Relaxed structures from a DFT study of CH2 adsorbed on Ru(10-11)

They can include metastable forms and reference structures, such as a clean host or a free molecule. Learned potentials proposed many of the starting structures, and made any amorphous part.

A slab (CH2Ru56), relaxed in rev-vdW-DF2 with the first 28 atoms held:
59
Lattice="9.7555 0 0 -4.8777 9.4871 0 0 0 22.5" pbc="T T F"
Ru 3.493 0 6
Ru 8.371 1.355 6
Ru 3.493 2.711 6
Ru -1.385 4.066 6
Ru 3.493 5.421 6
Ru -1.385 6.777 6
Ru 3.493 8.132 6
Ru 0.866 0 6.343
Ru 5.743 1.355 6.343
Ru 0.866 2.711 6.343
Ru 5.744 4.066 6.343
Ru 0.866 5.421 6.343
Ru 5.744 6.777 6.343
Ru 0.866 8.132 6.343
Ru 7.241 0 8.058
Ru 2.363 1.355 8.058
Ru 7.241 2.711 8.058
Ru 2.363 4.066 8.058
Ru -2.515 5.421 8.058
Ru 2.363 6.777 8.058
Ru -2.515 8.132 8.058
Ru 4.614 0 8.401
Ru -0.264 1.355 8.401
Ru 4.614 2.711 8.401
Ru -0.264 4.066 8.401
Ru 4.614 5.421 8.401
Ru -0.264 6.777 8.401
Ru 4.614 8.132 8.401
Ru 6.106 1.36 10.132
Ru 6.103 4.07 10.146
Ru 1.229 5.433 10.126
Ru 1.225 0.007 10.15
Ru 1.232 2.724 10.165
Ru 6.093 6.783 10.159
Ru 1.22 8.142 10.152
Ru 8.35 0.011 10.493
Ru 3.475 1.354 10.477
Ru 8.349 2.712 10.465
Ru 3.473 4.08 10.476
Ru -1.401 5.414 10.495
Ru 3.471 6.789 10.486
Ru -1.409 8.132 10.487
Ru 5.018 0.007 12.142
Ru 5.001 2.715 12.126
Ru 5 5.418 12.147
Ru 0.126 6.789 12.141
Ru 5.012 8.129 12.146
Ru 0.146 1.373 12.175
Ru 0.129 4.036 12.204
Ru 2.35 0.001 12.427
Ru 2.4 2.718 12.441
Ru 2.317 5.42 12.42
Ru -2.541 6.781 12.425
Ru 2.336 8.121 12.431
Ru 7.198 1.331 12.487
Ru 7.228 4.098 12.469
C -1.122 2.854 13.458
H 8.709 1.633 13.679
H -1.041 3.159 14.52

A slab (CH2Ru56), relaxed in rev-vdW-DF2 with the first 28 atoms held:
59
Lattice="9.7555 0 0 -4.8777 9.4871 0 0 0 22.5" pbc="T T F"
Ru 3.493 0 6
Ru 8.371 1.355 6
Ru 3.493 2.711 6
Ru -1.385 4.066 6
Ru 3.493 5.421 6
Ru -1.385 6.777 6
Ru 3.493 8.132 6
Ru 0.866 0 6.343
Ru 5.743 1.355 6.343
Ru 0.866 2.711 6.343
Ru 5.744 4.066 6.343
Ru 0.866 5.421 6.343
Ru 5.744 6.777 6.343
Ru 0.866 8.132 6.343
Ru 7.241 0 8.058
Ru 2.363 1.355 8.058
Ru 7.241 2.711 8.058
Ru 2.363 4.066 8.058
Ru -2.515 5.421 8.058
Ru 2.363 6.777 8.058
Ru -2.515 8.132 8.058
Ru 4.614 0 8.401
Ru -0.264 1.355 8.401
Ru 4.614 2.711 8.401
Ru -0.264 4.066 8.401
Ru 4.614 5.421 8.401
Ru -0.264 6.777 8.401
Ru 4.614 8.132 8.401
Ru 6.104 6.789 10.148
Ru 1.224 0.009 10.15
Ru 6.096 1.374 10.159
Ru 1.218 2.715 10.154
Ru 6.104 4.073 10.152
Ru 1.229 5.432 10.154
Ru 1.235 8.126 10.161
Ru 3.497 6.756 10.447
Ru 8.342 -0.001 10.487
Ru 3.484 1.361 10.482
Ru 8.355 2.716 10.493
Ru 3.472 4.072 10.491
Ru -1.407 5.423 10.488
Ru -1.389 8.143 10.483
Ru 0.136 1.359 12.146
Ru 4.991 2.757 12.145
Ru 0.145 4.07 12.145
Ru 5.008 5.443 12.142
Ru 0.121 6.756 12.139
Ru 4.999 8.13 12.136
Ru 5.023 0.021 12.174
Ru 2.338 0.008 12.418
Ru 2.346 2.706 12.427
Ru 7.221 4.09 12.424
Ru 2.348 5.445 12.433
Ru -2.525 6.796 12.425
Ru 7.248 1.387 12.475
Ru 2.349 8.137 12.504
C 1.4 9.422 13.811
H 6.832 0.894 14.236
H 0.971 9.032 14.749

A slab (CH2Ru56), relaxed in rev-vdW-DF2 with the first 28 atoms held:
59
Lattice="9.7555 0 0 -4.8777 9.4871 0 0 0 22.5" pbc="T T F"
Ru 3.493 0 6
Ru 8.371 1.355 6
Ru 3.493 2.711 6
Ru -1.385 4.066 6
Ru 3.493 5.421 6
Ru -1.385 6.777 6
Ru 3.493 8.132 6
Ru 0.866 0 6.343
Ru 5.743 1.355 6.343
Ru 0.866 2.711 6.343
Ru 5.744 4.066 6.343
Ru 0.866 5.421 6.343
Ru 5.744 6.777 6.343
Ru 0.866 8.132 6.343
Ru 7.241 0 8.058
Ru 2.363 1.355 8.058
Ru 7.241 2.711 8.058
Ru 2.363 4.066 8.058
Ru -2.515 5.421 8.058
Ru 2.363 6.777 8.058
Ru -2.515 8.132 8.058
Ru 4.614 0 8.401
Ru -0.264 1.355 8.401
Ru 4.614 2.711 8.401
Ru -0.264 4.066 8.401
Ru 4.614 5.421 8.401
Ru -0.264 6.777 8.401
Ru 4.614 8.132 8.401
Ru 6.102 1.368 10.149
Ru 6.092 4.073 10.149
Ru 1.228 0.011 10.156
Ru 1.24 2.705 10.165
Ru 1.239 5.443 10.168
Ru 6.102 6.782 10.15
Ru 1.228 8.137 10.153
Ru 3.494 1.332 10.447
Ru 3.493 6.809 10.446
Ru 8.347 0.009 10.488
Ru -1.383 2.726 10.492
Ru 3.463 4.07 10.481
Ru -1.385 5.416 10.491
Ru -1.406 8.134 10.49
Ru 5.008 0.016 12.143
Ru 0.112 1.332 12.146
Ru 4.992 2.708 12.136
Ru 4.992 5.437 12.136
Ru 0.11 6.812 12.147
Ru 5.008 8.131 12.139
Ru 0.103 4.074 12.191
Ru 2.344 0.018 12.428
Ru 7.217 1.367 12.426
Ru 7.191 4.073 12.416
Ru -2.542 6.777 12.427
Ru 2.342 8.125 12.424
Ru 2.344 2.714 12.494
Ru 2.345 5.429 12.495
C 1.534 4.072 13.811
H 0.338 4.066 14.008
H 1.864 4.082 14.864

A slab (CH2Ru56), relaxed in rev-vdW-DF2 with the first 28 atoms held:
59
Lattice="9.7555 0 0 -4.8777 9.4871 0 0 0 22.5" pbc="T T F"
Ru 3.493 0 6
Ru 8.371 1.355 6
Ru 3.493 2.711 6
Ru -1.385 4.066 6
Ru 3.493 5.421 6
Ru -1.385 6.777 6
Ru 3.493 8.132 6
Ru 0.866 0 6.343
Ru 5.743 1.355 6.343
Ru 0.866 2.711 6.343
Ru 5.744 4.066 6.343
Ru 0.866 5.421 6.343
Ru 5.744 6.777 6.343
Ru 0.866 8.132 6.343
Ru 7.241 0 8.058
Ru 2.363 1.355 8.058
Ru 7.241 2.711 8.058
Ru 2.363 4.066 8.058
Ru -2.515 5.421 8.058
Ru 2.363 6.777 8.058
Ru -2.515 8.132 8.058
Ru 4.614 0 8.401
Ru -0.264 1.355 8.401
Ru 4.614 2.711 8.401
Ru -0.264 4.066 8.401
Ru 4.614 5.421 8.401
Ru -0.264 6.777 8.401
Ru 4.614 8.132 8.401
Ru 1.23 0.006 10.148
Ru 6.101 1.363 10.137
Ru 1.229 2.718 10.148
Ru 6.1 4.077 10.15
Ru 1.216 5.427 10.153
Ru 6.096 6.786 10.153
Ru 1.222 8.137 10.151
Ru 8.349 0.007 10.492
Ru 3.511 1.36 10.489
Ru 8.346 2.715 10.492
Ru 3.475 4.076 10.483
Ru -1.398 5.421 10.498
Ru 3.48 6.787 10.496
Ru -1.402 8.132 10.486
Ru 0.141 1.358 12.144
Ru 4.998 0.038 12.196
Ru 5.001 2.691 12.193
Ru 0.134 4.071 12.152
Ru 5.009 5.428 12.153
Ru 0.135 6.782 12.153
Ru 5.011 8.132 12.152
Ru 2.323 0.007 12.422
Ru 2.325 2.714 12.418
Ru 7.237 4.121 12.424
Ru 2.344 5.415 12.428
Ru -2.533 6.792 12.428
Ru 2.361 8.095 12.422
Ru 7.293 1.36 12.455
C 5.563 1.369 13.715
H 6.67 1.377 14.188
H 5.002 1.36 14.662

A slab (CH2Ru56), relaxed in rev-vdW-DF2 with the first 28 atoms held:
59
Lattice="9.7555 0 0 -4.8777 9.4871 0 0 0 22.5" pbc="T T F"
Ru 3.493 0 6
Ru 8.371 1.355 6
Ru 3.493 2.711 6
Ru -1.385 4.066 6
Ru 3.493 5.421 6
Ru -1.385 6.777 6
Ru 3.493 8.132 6
Ru 0.866 0 6.343
Ru 5.743 1.355 6.343
Ru 0.866 2.711 6.343
Ru 5.744 4.066 6.343
Ru 0.866 5.421 6.343
Ru 5.744 6.777 6.343
Ru 0.866 8.132 6.343
Ru 7.241 0 8.058
Ru 2.363 1.355 8.058
Ru 7.241 2.711 8.058
Ru 2.363 4.066 8.058
Ru -2.515 5.421 8.058
Ru 2.363 6.777 8.058
Ru -2.515 8.132 8.058
Ru 4.614 0 8.401
Ru -0.264 1.355 8.401
Ru 4.614 2.711 8.401
Ru -0.264 4.066 8.401
Ru 4.614 5.421 8.401
Ru -0.264 6.777 8.401
Ru 4.614 8.132 8.401
Ru 1.225 0.008 10.146
Ru 1.227 2.717 10.133
Ru 1.232 8.134 10.125
Ru 6.109 1.356 10.165
Ru 6.099 4.074 10.152
Ru 1.219 5.428 10.152
Ru 6.095 6.786 10.158
Ru 3.472 1.363 10.464
Ru 8.352 2.723 10.478
Ru 3.471 4.065 10.494
Ru -1.41 5.433 10.485
Ru 3.473 6.775 10.489
Ru -1.4 8.148 10.494
Ru 3.473 9.486 10.476
Ru 0.123 1.357 12.126
Ru 0.135 4.071 12.143
Ru 5.013 5.44 12.146
Ru 0.126 6.777 12.141
Ru 5.003 8.148 12.145
Ru 5.01 0.043 12.204
Ru 5.021 2.709 12.174
Ru 7.277 1.365 12.441
Ru 7.227 4.079 12.427
Ru 2.333 5.439 12.429
Ru -2.54 6.784 12.428
Ru 2.316 8.147 12.419
Ru 2.316 2.746 12.482
Ru -2.526 9.468 12.472
C 3.758 1.212 13.461
H 3.834 2.429 13.682
H 3.833 0.903 14.521
